Relaxed structures from a DFT study of Re at the Σ3 (110) twist grain boundary in bcc Mo

They can include metastable forms and reference structures, such as a clean host or a free molecule. Learned potentials proposed many of the starting structures, and made any amorphous part.

A periodic cell (Mo155Re), relaxed in r2SCAN with the first 24 atoms held:
156
Lattice="7.7178 5.4573 0 -7.7178 5.4573 0 -1.2939 -1.0299 29.1011" pbc="T T T"
Mo -3.859 4.106 0.008
Mo 3.859 4.106 0.008
Mo -3.859 6.834 0.008
Mo 3.859 6.834 0.008
Mo -1.278 2.285 0.075
Mo 1.276 3.164 0.08
Mo -1.278 5.014 0.075
Mo 6.44 5.014 0.075
Mo -6.442 5.892 0.08
Mo 1.276 5.893 0.08
Mo -1.278 7.742 0.075
Mo 1.276 8.621 0.08
Mo -3.873 1.317 26.81
Mo 1.288 2.204 26.816
Mo -3.873 4.046 26.81
Mo 3.845 4.046 26.81
Mo -6.43 4.932 26.816
Mo 1.288 4.933 26.816
Mo -3.873 6.774 26.81
Mo 1.288 7.661 26.816
Mo -1.293 0.379 26.88
Mo -1.293 3.108 26.88
Mo -1.293 5.836 26.88
Mo -1.293 8.565 26.88
Mo 0.001 1.359 2.287
Mo 2.576 2.274 2.273
Mo -2.572 3.178 2.273
Mo 0.001 4.088 2.286
Mo -5.142 5.003 2.274
Mo 2.576 5.003 2.273
Mo -2.573 5.907 2.273
Mo 5.145 5.907 2.273
Mo 0.001 6.817 2.287
Mo 2.576 7.731 2.273
Mo -2.573 8.635 2.273
Mo 0.001 9.545 2.287
Mo -1.286 2.271 4.502
Mo 1.29 3.175 4.502
Mo -3.857 4.088 4.497
Mo 3.861 4.088 4.496
Mo -1.286 5 4.503
Mo 6.432 5 4.503
Mo -6.428 5.904 4.501
Mo 1.29 5.904 4.502
Mo -3.857 6.817 4.497
Mo 3.861 6.817 4.497
Mo -1.286 7.729 4.503
Mo 1.29 8.633 4.502
Mo 0.002 1.358 6.732
Mo 2.578 2.266 6.732
Mo -2.574 3.178 6.731
Mo 0.002 4.086 6.732
Mo -5.14 4.995 6.733
Mo 2.577 4.995 6.733
Mo -2.573 5.906 6.731
Mo 5.144 5.906 6.731
Mo 0.002 6.815 6.732
Mo 2.578 7.724 6.732
Mo -2.573 8.635 6.731
Mo 0.002 9.543 6.732
Mo -1.286 2.267 8.96
Mo 1.289 3.172 8.961
Mo -3.856 4.085 8.968
Mo 3.86 4.084 8.966
Mo -1.286 4.997 8.962
Mo 6.432 4.997 8.961
Mo -6.427 5.901 8.96
Mo 1.29 5.901 8.96
Mo -3.857 6.813 8.967
Mo 3.861 6.814 8.967
Mo -1.286 7.725 8.962
Mo 1.29 8.629 8.963
Mo 0.003 1.355 11.175
Mo 2.578 2.265 11.19
Mo -2.571 3.173 11.192
Mo 0.004 4.083 11.174
Mo -5.14 4.995 11.193
Mo 2.575 4.994 11.189
Mo -2.569 5.898 11.194
Mo 5.144 5.898 11.187
Mo 0 6.809 11.179
Mo 2.576 7.724 11.19
Mo -2.573 8.627 11.188
Mo 0.004 9.542 11.175
Mo -1.269 2.273 13.371
Mo 1.276 3.162 13.388
Mo -1.288 5.008 13.409
Mo 6.446 5.009 13.38
Mo -6.434 5.887 13.389
Mo 1.275 5.885 13.385
Mo -1.27 7.748 13.378
Mo 1.284 8.615 13.389
Mo -3.848 4.069 13.462
Mo 3.862 4.071 13.454
Mo -3.851 6.799 13.459
Mo 3.862 6.801 13.452
Mo -0.009 1.321 15.68
Mo -2.58 2.239 15.739
Mo -0.014 4.049 15.679
Mo 5.135 4.957 15.742
Mo 2.578 5.845 15.749
Mo -0.011 6.771 15.682
Mo -2.582 7.672 15.741
Mo -0.003 9.503 15.681
Mo -5.135 3.119 15.753
Mo 2.581 3.111 15.75
Re -2.594 4.961 15.759
Mo -5.138 5.841 15.752
Mo -1.29 0.399 17.939
Mo 1.28 2.221 17.938
Mo -1.293 3.133 17.937
Mo 3.858 4.032 17.949
Mo -6.439 4.95 17.943
Mo 1.281 4.949 17.941
Mo -1.288 5.854 17.943
Mo 1.28 7.678 17.942
Mo -1.289 8.581 17.942
Mo -3.863 4.035 17.955
Mo -3.86 6.76 17.953
Mo 3.857 6.765 17.951
Mo -0.008 1.31 20.155
Mo -2.575 2.22 20.164
Mo -5.153 3.122 20.168
Mo 2.568 3.121 20.162
Mo -0.006 4.037 20.157
Mo -2.574 4.948 20.165
Mo 5.144 4.948 20.163
Mo -5.151 5.851 20.162
Mo 2.567 5.85 20.163
Mo -0.003 6.765 20.163
Mo -2.573 7.676 20.164
Mo -0.006 9.494 20.159
Mo -1.291 0.395 22.4
Mo -3.863 1.307 22.395
Mo 1.278 2.211 22.393
Mo -1.291 3.123 22.4
Mo -3.863 4.036 22.395
Mo 3.855 4.036 22.394
Mo -6.441 4.94 22.394
Mo 1.279 4.938 22.393
Mo -1.291 5.852 22.401
Mo -3.863 6.765 22.395
Mo 1.278 7.667 22.393
Mo -1.291 8.581 22.401
Mo -0.008 1.306 24.617
Mo -2.576 2.208 24.617
Mo -5.152 3.124 24.606
Mo 2.565 3.123 24.606
Mo -7.725 4.034 24.616
Mo -0.008 4.034 24.617
Mo -2.576 4.937 24.617
Mo 5.141 4.937 24.617
Mo -5.153 5.853 24.606
Mo 2.565 5.852 24.606
Mo -0.008 6.763 24.617
Mo -2.577 7.666 24.617

A periodic cell (Mo155Re), relaxed in r2SCAN with the first 24 atoms held:
156
Lattice="7.7178 5.4573 0 -7.7178 5.4573 0 -1.2939 -1.0299 29.1011" pbc="T T T"
Mo -3.859 4.106 0.008
Mo 3.859 4.106 0.008
Mo -3.859 6.834 0.008
Mo 3.859 6.834 0.008
Mo -1.278 2.285 0.075
Mo 1.276 3.164 0.08
Mo -1.278 5.014 0.075
Mo 6.44 5.014 0.075
Mo -6.442 5.892 0.08
Mo 1.276 5.893 0.08
Mo -1.278 7.742 0.075
Mo 1.276 8.621 0.08
Mo -3.873 1.317 26.81
Mo 1.288 2.204 26.816
Mo -3.873 4.046 26.81
Mo 3.845 4.046 26.81
Mo -6.43 4.932 26.816
Mo 1.288 4.933 26.816
Mo -3.873 6.774 26.81
Mo 1.288 7.661 26.816
Mo -1.293 0.379 26.88
Mo -1.293 3.108 26.88
Mo -1.293 5.836 26.88
Mo -1.293 8.565 26.88
Mo 0 1.361 2.286
Mo 2.575 2.276 2.274
Mo -2.574 3.18 2.273
Mo 0.001 4.09 2.287
Mo -5.143 5.005 2.273
Mo 2.575 5.005 2.274
Mo -2.573 5.909 2.274
Mo 5.144 5.908 2.274
Mo 0 6.819 2.287
Mo 2.575 7.733 2.274
Mo -2.573 8.637 2.273
Mo 0 9.547 2.287
Mo -1.288 2.275 4.502
Mo 1.288 3.179 4.502
Mo -3.859 4.091 4.498
Mo 3.859 4.092 4.498
Mo -1.287 5.004 4.502
Mo 6.43 5.004 4.503
Mo -6.43 5.908 4.502
Mo 1.288 5.907 4.503
Mo -3.858 6.821 4.497
Mo 3.858 6.819 4.497
Mo -1.287 7.733 4.503
Mo 1.288 8.636 4.501
Mo -0.001 1.363 6.732
Mo 2.575 2.27 6.734
Mo -2.578 3.184 6.727
Mo -0.001 4.09 6.733
Mo -5.141 4.999 6.728
Mo 2.573 4.998 6.735
Mo -2.576 5.912 6.73
Mo 5.142 5.913 6.732
Mo -0.001 6.82 6.732
Mo 2.575 7.728 6.732
Mo -2.575 8.643 6.734
Mo 0 9.55 6.733
Mo -1.287 2.275 8.964
Mo 1.283 3.173 8.965
Mo -3.86 4.091 8.964
Mo 3.858 4.091 8.969
Mo -1.289 5.003 8.96
Mo 6.433 5.01 8.966
Mo -6.433 5.908 8.963
Mo 1.285 5.906 8.961
Mo -3.86 6.82 8.966
Mo 3.858 6.82 8.966
Mo -1.288 7.735 8.962
Mo 1.287 8.637 8.959
Re -0.002 1.365 11.174
Mo 2.568 2.27 11.188
Mo -2.572 3.177 11.186
Mo -0.001 4.089 11.173
Mo -5.15 5.004 11.186
Mo 2.567 4.999 11.187
Mo -2.575 5.907 11.187
Mo 5.146 5.91 11.188
Mo -0.001 6.822 11.175
Mo 2.572 7.731 11.187
Mo -2.571 8.64 11.186
Mo -0.002 9.554 11.173
Mo -1.274 2.297 13.375
Mo 1.272 3.164 13.378
Mo -3.86 4.078 13.448
Mo 3.858 4.078 13.445
Mo -1.278 5.021 13.379
Mo 6.446 5.024 13.372
Mo -6.444 5.891 13.38
Mo 1.275 5.894 13.383
Mo -3.861 6.807 13.448
Mo 3.86 6.806 13.448
Mo -1.277 7.752 13.378
Mo 1.277 8.625 13.384
Mo -0.004 1.313 15.679
Mo -2.584 2.214 15.742
Mo -5.14 3.105 15.749
Mo 2.575 3.106 15.745
Mo -0.004 4.041 15.677
Mo -2.585 4.945 15.743
Mo 5.135 4.944 15.738
Mo -5.142 5.836 15.749
Mo 2.577 5.834 15.748
Mo -0.003 6.771 15.678
Mo -2.585 7.672 15.742
Mo -0.003 9.5 15.677
Mo -1.288 0.388 17.94
Mo 1.279 2.215 17.941
Mo -1.289 3.118 17.941
Mo -6.438 4.943 17.941
Mo 1.28 4.943 17.941
Mo -1.288 5.846 17.941
Mo 1.28 7.672 17.941
Mo -1.289 8.575 17.941
Mo -3.861 4.027 17.952
Mo 3.856 4.027 17.951
Mo -3.862 6.757 17.951
Mo 3.857 6.756 17.951
Mo -0.006 1.301 20.158
Mo -2.574 2.213 20.164
Mo -5.151 3.117 20.163
Mo 2.567 3.117 20.163
Mo -0.005 4.03 20.158
Mo -2.574 4.942 20.164
Mo 5.144 4.942 20.164
Mo -5.151 5.846 20.164
Mo 2.567 5.846 20.163
Mo -0.006 6.759 20.158
Mo -2.574 7.671 20.164
Mo -0.006 9.488 20.158
Mo -1.291 0.39 22.4
Mo -3.863 1.303 22.394
Mo 1.278 2.207 22.394
Mo -1.291 3.119 22.4
Mo -3.863 4.032 22.394
Mo 3.855 4.032 22.394
Mo -6.44 4.936 22.394
Mo 1.278 4.935 22.394
Mo -1.291 5.848 22.4
Mo -3.863 6.761 22.394
Mo 1.278 7.664 22.394
Mo -1.291 8.577 22.4
Mo -0.008 1.303 24.617
Mo -2.576 2.206 24.617
Mo -5.153 3.122 24.606
Mo 2.565 3.122 24.606
Mo -7.726 4.032 24.617
Mo -0.008 4.032 24.617
Mo -2.576 4.935 24.617
Mo 5.141 4.935 24.617
Mo -5.152 5.85 24.606
Mo 2.565 5.85 24.606
Mo -0.008 6.761 24.617
Mo -2.576 7.664 24.617

A slab (Mo155Re), relaxed in r2SCAN with the first 24 atoms held:
156
Lattice="7.7178 5.4573 0 -7.7178 5.4573 0 0 0 39.62" pbc="T T F"
Mo 1.286 2.173 17.513
Mo -3.873 4.019 17.513
Mo 3.845 4.019 17.513
Mo -6.432 4.901 17.513
Mo 1.286 4.902 17.513
Mo -3.873 6.747 17.513
Mo 3.845 6.748 17.513
Mo 1.286 7.63 17.513
Mo -1.294 3.096 17.575
Mo -1.294 5.824 17.575
Mo 6.424 5.825 17.575
Mo -1.294 8.553 17.575
Mo 2.565 3.096 19.814
Mo -5.153 5.824 19.814
Mo 2.565 5.825 19.814
Mo 2.565 8.553 19.814
Mo -0.017 2.171 19.882
Mo -2.57 4.021 19.882
Mo 5.148 4.021 19.882
Mo -0.017 4.9 19.882
Mo -2.57 6.75 19.882
Mo 5.148 6.75 19.882
Mo -0.017 7.628 19.882
Mo -0.017 10.357 19.882
Mo -0.003 1.278 6.501
Mo -2.575 2.185 6.501
Mo 2.57 3.096 6.501
Mo -0.003 4.007 6.501
Mo -2.575 4.913 6.501
Mo 5.143 4.913 6.501
Mo -5.148 5.824 6.501
Mo 2.57 5.824 6.501
Mo -0.003 6.736 6.501
Mo -2.575 7.642 6.501
Mo 2.57 8.553 6.501
Mo -0.003 9.464 6.501
Mo 1.283 2.186 8.619
Mo -1.289 3.096 8.621
Mo -3.862 4.005 8.619
Mo 3.856 4.005 8.619
Mo -6.435 4.915 8.619
Mo 1.283 4.915 8.619
Mo -1.289 5.825 8.621
Mo 6.428 5.824 8.621
Mo -3.862 6.734 8.619
Mo 3.856 6.734 8.619
Mo 1.283 7.643 8.619
Mo -1.289 8.553 8.621
Mo -0.005 1.276 10.858
Mo -2.575 2.187 10.858
Mo 2.569 3.096 10.859
Mo -0.005 4.005 10.858
Mo -2.575 4.915 10.858
Mo 5.143 4.915 10.858
Mo -5.149 5.825 10.859
Mo 2.569 5.824 10.859
Mo -0.005 6.734 10.858
Mo -2.575 7.644 10.858
Mo 2.569 8.553 10.859
Mo -0.005 9.462 10.858
Mo 1.28 2.183 13.091
Mo -1.291 3.096 13.097
Mo -3.862 4.008 13.091
Mo 3.856 4.008 13.091
Mo -6.438 4.912 13.091
Mo 1.28 4.912 13.091
Mo -1.291 5.825 13.097
Mo 6.427 5.824 13.097
Mo -3.862 6.737 13.091
Mo 3.856 6.737 13.091
Mo 1.28 7.641 13.091
Mo -1.291 8.553 13.097
Mo -0.007 1.279 15.316
Mo -2.577 2.184 15.316
Mo 2.567 3.096 15.305
Mo -0.007 4.008 15.316
Mo -2.576 4.913 15.316
Mo 5.141 4.913 15.316
Mo -5.151 5.825 15.305
Mo 2.567 5.825 15.305
Mo -0.007 6.737 15.316
Mo -2.577 7.641 15.316
Mo 2.567 8.553 15.304
Mo -0.007 9.465 15.316
Mo 1.282 1.28 22.078
Mo -1.293 3.096 22.09
Mo 1.282 4.008 22.077
Mo -3.868 4.913 22.078
Mo 3.85 4.913 22.078
Mo -1.293 5.825 22.088
Mo 6.425 5.825 22.088
Mo 1.282 6.737 22.078
Mo -3.868 7.641 22.077
Mo 3.85 7.641 22.077
Mo -1.293 8.553 22.09
Mo 1.282 9.465 22.077
Mo -0.005 2.184 24.304
Mo 2.566 3.096 24.3
Mo -2.58 4.009 24.304
Mo 5.137 4.009 24.304
Mo -0.005 4.913 24.306
Mo -5.151 5.825 24.298
Mo 2.566 5.825 24.299
Mo -2.58 6.738 24.306
Mo 5.137 6.737 24.306
Mo -0.005 7.641 24.305
Mo 2.566 8.553 24.3
Mo -0.005 10.37 24.306
Mo 1.282 1.276 26.536
Mo -1.292 3.096 26.533
Mo 1.283 4.006 26.533
Mo -3.867 4.917 26.533
Mo 3.851 4.916 26.536
Mo -1.292 5.825 26.534
Mo 6.425 5.824 26.533
Mo 1.282 6.734 26.535
Mo -3.866 7.646 26.533
Mo 3.851 7.645 26.533
Mo -1.292 8.554 26.536
Mo 1.281 9.461 26.533
Mo -0.003 2.185 28.758
Mo 2.568 3.098 28.765
Mo -2.578 4.006 28.762
Mo 5.14 4.006 28.766
Mo -0.005 4.915 28.764
Mo -5.154 5.827 28.757
Mo 2.568 5.826 28.765
Mo -2.578 6.736 28.764
Mo 5.141 6.734 28.764
Mo -0.007 7.643 28.767
Mo 2.566 8.554 28.763
Mo -0.007 10.371 28.767
Mo 1.281 1.277 31.009
Mo -1.287 3.092 30.996
Mo 1.281 4.008 31.008
Mo -3.869 4.92 30.996
Mo 3.856 4.917 31.014
Mo -1.289 5.829 31.003
Mo 6.426 5.826 31.008
Mo 1.281 6.735 31.015
Mo -3.863 7.644 31.009
Mo 3.851 7.64 31.003
Mo -1.294 8.552 31.013
Mo 1.281 9.462 31.008
Re -2.578 4.007 33.046
Mo -0.015 2.193 33.122
Mo 2.568 3.096 33.141
Mo 5.14 4.007 33.133
Mo -0.028 4.913 33.15
Mo -5.14 5.819 33.122
Mo 2.567 5.828 33.132
Mo -2.57 6.718 33.149
Mo 5.133 6.753 33.149
Mo -0.004 7.641 33.131
Mo -0.006 10.373 33.141
Mo 2.591 8.556 33.15

A slab (Mo155Re), relaxed in r2SCAN with the first 24 atoms held:
156
Lattice="7.7178 5.4573 0 -7.7178 5.4573 0 0 0 39.62" pbc="T T F"
Mo 1.286 2.173 17.513
Mo -3.873 4.019 17.513
Mo 3.845 4.019 17.513
Mo -6.432 4.901 17.513
Mo 1.286 4.902 17.513
Mo -3.873 6.747 17.513
Mo 3.845 6.748 17.513
Mo 1.286 7.63 17.513
Mo -1.294 3.096 17.575
Mo -1.294 5.824 17.575
Mo 6.424 5.825 17.575
Mo -1.294 8.553 17.575
Mo 2.565 3.096 19.814
Mo -5.153 5.824 19.814
Mo 2.565 5.825 19.814
Mo 2.565 8.553 19.814
Mo -0.017 2.171 19.882
Mo -2.57 4.021 19.882
Mo 5.148 4.021 19.882
Mo -0.017 4.9 19.882
Mo -2.57 6.75 19.882
Mo 5.148 6.75 19.882
Mo -0.017 7.628 19.882
Mo -0.017 10.357 19.882
Mo -0.009 1.28 6.499
Mo -2.581 2.186 6.499
Mo 2.564 3.097 6.499
Mo -0.01 4.008 6.499
Mo -2.581 4.915 6.499
Mo 5.137 4.915 6.499
Mo -5.155 5.825 6.499
Mo 2.563 5.826 6.499
Mo -0.009 6.737 6.499
Mo -2.582 7.643 6.499
Mo 2.563 8.554 6.499
Mo -0.01 9.465 6.499
Mo 1.278 2.187 8.618
Mo -1.295 3.097 8.62
Mo -3.867 4.006 8.618
Mo 3.85 4.006 8.618
Mo -6.441 4.916 8.618
Mo 1.277 4.916 8.618
Mo -1.295 5.826 8.62
Mo 6.423 5.826 8.62
Mo -3.868 6.735 8.618
Mo 3.85 6.735 8.618
Mo 1.278 7.645 8.618
Mo -1.295 8.554 8.62
Mo -0.01 1.277 10.857
Mo -2.58 2.187 10.857
Mo 2.564 3.097 10.858
Mo -0.01 4.006 10.857
Mo -2.58 4.916 10.857
Mo 5.138 4.916 10.857
Mo -5.154 5.825 10.858
Mo 2.564 5.825 10.858
Mo -0.01 6.735 10.857
Mo -2.58 7.645 10.857
Mo 2.564 8.554 10.858
Mo -0.01 9.463 10.857
Mo 1.277 2.184 13.09
Mo -1.294 3.096 13.096
Mo -3.865 4.009 13.09
Mo 3.852 4.009 13.09
Mo -6.441 4.913 13.09
Mo 1.277 4.913 13.09
Mo -1.294 5.825 13.096
Mo 6.423 5.825 13.096
Mo -3.865 6.738 13.09
Mo 3.853 6.738 13.09
Mo 1.276 7.641 13.09
Mo -1.294 8.554 13.096
Mo -0.009 1.279 15.316
Mo -2.579 2.184 15.315
Mo 2.565 3.096 15.304
Mo -0.009 4.008 15.316
Mo -2.579 4.913 15.315
Mo 5.139 4.913 15.315
Mo -5.153 5.825 15.304
Mo 2.565 5.825 15.304
Mo -0.009 6.737 15.316
Mo -2.579 7.642 15.316
Mo 2.565 8.553 15.304
Mo -0.009 9.465 15.316
Mo 1.281 1.28 22.078
Mo -1.294 3.096 22.089
Mo 1.281 4.008 22.078
Mo -3.868 4.913 22.078
Mo 3.849 4.912 22.078
Mo -1.294 5.825 22.089
Mo 6.424 5.825 22.089
Mo 1.281 6.737 22.078
Mo -3.868 7.641 22.078
Mo 3.849 7.641 22.078
Mo -1.294 8.553 22.089
Mo 1.281 9.466 22.078
Mo -0.006 2.183 24.305
Mo 2.565 3.096 24.3
Mo -2.581 4.009 24.305
Mo 5.136 4.008 24.305
Mo -0.006 4.912 24.306
Mo -5.152 5.826 24.3
Mo 2.564 5.824 24.3
Mo -2.582 6.737 24.306
Mo 5.136 6.737 24.305
Mo -0.006 7.641 24.305
Mo 2.565 8.553 24.3
Mo -0.006 10.37 24.305
Mo 1.28 1.275 26.536
Mo -1.295 3.095 26.536
Mo 1.279 4.002 26.538
Mo -3.868 4.917 26.534
Mo 3.85 4.917 26.535
Mo -1.294 5.825 26.535
Mo 6.424 5.825 26.535
Mo 1.28 6.732 26.534
Mo -3.866 7.648 26.538
Mo 3.848 7.645 26.531
Mo -1.293 8.554 26.536
Mo 1.282 9.461 26.531
Mo -0.013 2.179 28.77
Mo 2.565 3.096 28.765
Mo -2.58 4.004 28.763
Mo 5.143 4.013 28.77
Mo -0.009 4.913 28.765
Mo -5.153 5.825 28.763
Mo 2.565 5.825 28.763
Mo -2.578 6.736 28.765
Mo 5.138 6.734 28.765
Mo -0.007 7.645 28.763
Mo 2.565 8.553 28.76
Mo -0.008 10.373 28.765
Mo 1.275 1.274 31.005
Mo -1.295 3.092 31.004
Mo 1.274 4.003 31.004
Mo -3.866 4.915 31.005
Mo 3.855 4.917 31.005
Mo -1.294 5.825 31.003
Re 6.424 5.825 31.008
Mo 1.278 6.734 31.005
Mo -3.862 7.647 31.004
Mo 3.854 7.641 31.005
Mo -1.293 8.557 31.004
Mo 1.276 9.465 31.006
Mo -0.011 2.18 33.121
Mo 2.565 3.096 33.129
Mo -2.581 4.009 33.13
Mo 5.141 4.012 33.121
Mo -0.009 4.909 33.13
Mo -5.151 5.825 33.129
Mo 2.563 5.825 33.129
Mo -2.579 6.741 33.131
Mo 5.137 6.736 33.129
Mo -0.006 7.641 33.13
Mo 2.565 8.553 33.132
Mo -0.006 10.372 33.129

A slab (Mo155Re), relaxed in r2SCAN with the first 24 atoms held:
156
Lattice="7.7178 5.4573 0 -7.7178 5.4573 0 0 0 39.62" pbc="T T F"
Mo 1.286 2.173 17.513
Mo -3.873 4.019 17.513
Mo 3.845 4.019 17.513
Mo -6.432 4.901 17.513
Mo 1.286 4.902 17.513
Mo -3.873 6.747 17.513
Mo 3.845 6.748 17.513
Mo 1.286 7.63 17.513
Mo -1.294 3.096 17.575
Mo -1.294 5.824 17.575
Mo 6.424 5.825 17.575
Mo -1.294 8.553 17.575
Mo 2.565 3.096 19.814
Mo -5.153 5.824 19.814
Mo 2.565 5.825 19.814
Mo 2.565 8.553 19.814
Mo -0.017 2.171 19.882
Mo -2.57 4.021 19.882
Mo 5.148 4.021 19.882
Mo -0.017 4.9 19.882
Mo -2.57 6.75 19.882
Mo 5.148 6.75 19.882
Mo -0.017 7.628 19.882
Mo -0.017 10.357 19.882
Mo 0.01 1.275 6.489
Mo -2.584 2.188 6.494
Mo 2.554 3.079 6.49
Mo -0.013 4.005 6.494
Mo -2.605 4.917 6.489
Mo 5.134 4.912 6.498
Mo 2.561 5.825 6.492
Mo -0.012 6.738 6.498
Mo -2.593 7.637 6.503
Mo 2.568 8.572 6.49
Mo -0.003 9.47 6.503
Re -5.156 5.825 6.58
Mo 1.272 2.191 8.621
Mo -1.297 3.096 8.61
Mo -3.866 4.002 8.621
Mo 3.847 4.006 8.615
Mo -6.447 4.911 8.629
Mo 1.278 4.913 8.61
Mo -1.297 5.824 8.617
Mo 6.42 5.826 8.617
Mo -3.865 6.739 8.629
Mo 3.846 6.737 8.61
Mo 1.277 7.645 8.615
Mo -1.297 8.554 8.617
Mo -0.012 1.277 10.857
Mo -2.582 2.187 10.855
Mo 2.563 3.097 10.859
Mo -0.011 4.005 10.855
Mo -2.58 4.916 10.857
Mo 5.135 4.918 10.855
Mo -5.155 5.825 10.861
Mo 2.563 5.825 10.856
Mo -0.01 6.733 10.855
Mo -2.578 7.646 10.864
Mo 2.562 8.553 10.859
Mo -0.015 9.461 10.864
Mo 1.275 2.184 13.091
Mo -1.295 3.096 13.095
Mo -3.866 4.008 13.091
Mo 3.851 4.01 13.091
Mo -6.443 4.913 13.091
Mo 1.275 4.913 13.088
Mo -1.294 5.824 13.098
Mo 6.421 5.826 13.098
Mo -3.866 6.737 13.091
Mo 3.852 6.737 13.088
Mo 1.276 7.64 13.091
Mo -1.295 8.554 13.094
Mo -0.01 1.28 15.315
Mo -2.579 2.184 15.316
Mo 2.564 3.096 15.303
Mo -0.01 4.008 15.316
Mo -2.579 4.913 15.315
Mo 5.139 4.913 15.314
Mo -5.153 5.825 15.305
Mo 2.564 5.825 15.305
Mo -0.01 6.737 15.314
Mo -2.579 7.641 15.316
Mo 2.565 8.553 15.303
Mo -0.01 9.465 15.316
Mo 1.281 1.279 22.078
Mo -1.294 3.096 22.09
Mo 1.281 4.008 22.078
Mo -3.869 4.913 22.078
Mo 3.849 4.913 22.078
Mo -1.294 5.825 22.089
Mo 6.424 5.825 22.089
Mo 1.281 6.737 22.078
Mo -3.869 7.641 22.078
Mo 3.849 7.641 22.078
Mo -1.294 8.553 22.09
Mo 1.281 9.465 22.078
Mo -0.006 2.184 24.305
Mo 2.565 3.096 24.299
Mo -2.582 4.008 24.305
Mo 5.136 4.008 24.305
Mo -0.006 4.912 24.306
Mo -5.153 5.825 24.299
Mo 2.565 5.824 24.3
Mo -2.582 6.737 24.306
Mo 5.136 6.737 24.306
Mo -0.006 7.641 24.306
Mo 2.565 8.553 24.299
Mo -0.006 10.37 24.306
Mo 1.28 1.276 26.535
Mo -1.294 3.096 26.535
Mo 1.28 4.004 26.535
Mo -3.868 4.916 26.535
Mo 3.849 4.916 26.535
Mo -1.294 5.824 26.535
Mo 6.424 5.824 26.535
Mo 1.28 6.733 26.535
Mo -3.868 7.644 26.535
Mo 3.849 7.644 26.535
Mo -1.294 8.553 26.535
Mo 1.28 9.462 26.535
Mo -0.009 2.186 28.765
Mo 2.565 3.096 28.764
Mo -2.58 4.006 28.765
Mo 5.138 4.006 28.765
Mo -0.008 4.914 28.765
Mo -5.153 5.824 28.764
Mo 2.565 5.824 28.764
Mo -2.58 6.734 28.765
Mo 5.138 6.734 28.765
Mo -0.008 7.643 28.765
Mo 2.565 8.553 28.764
Mo -0.008 10.372 28.765
Mo 1.278 1.276 31.008
Mo -1.294 3.096 31.007
Mo 1.278 4.005 31.008
Mo -3.867 4.915 31.008
Mo 3.851 4.915 31.008
Mo -1.294 5.824 31.007
Mo 6.423 5.824 31.007
Mo 1.278 6.734 31.008
Mo -3.867 7.643 31.008
Mo 3.851 7.643 31.008
Mo -1.294 8.553 31.007
Mo 1.278 9.463 31.008
Mo -0.008 2.185 33.134
Mo 2.565 3.095 33.135
Mo -2.581 4.006 33.134
Mo 5.137 4.006 33.134
Mo -0.008 4.914 33.134
Mo -5.153 5.824 33.135
Mo 2.564 5.824 33.135
Mo -2.581 6.735 33.134
Mo 5.137 6.735 33.134
Mo -0.008 7.642 33.134
Mo 2.564 8.553 33.135
Mo -0.008 10.371 33.134
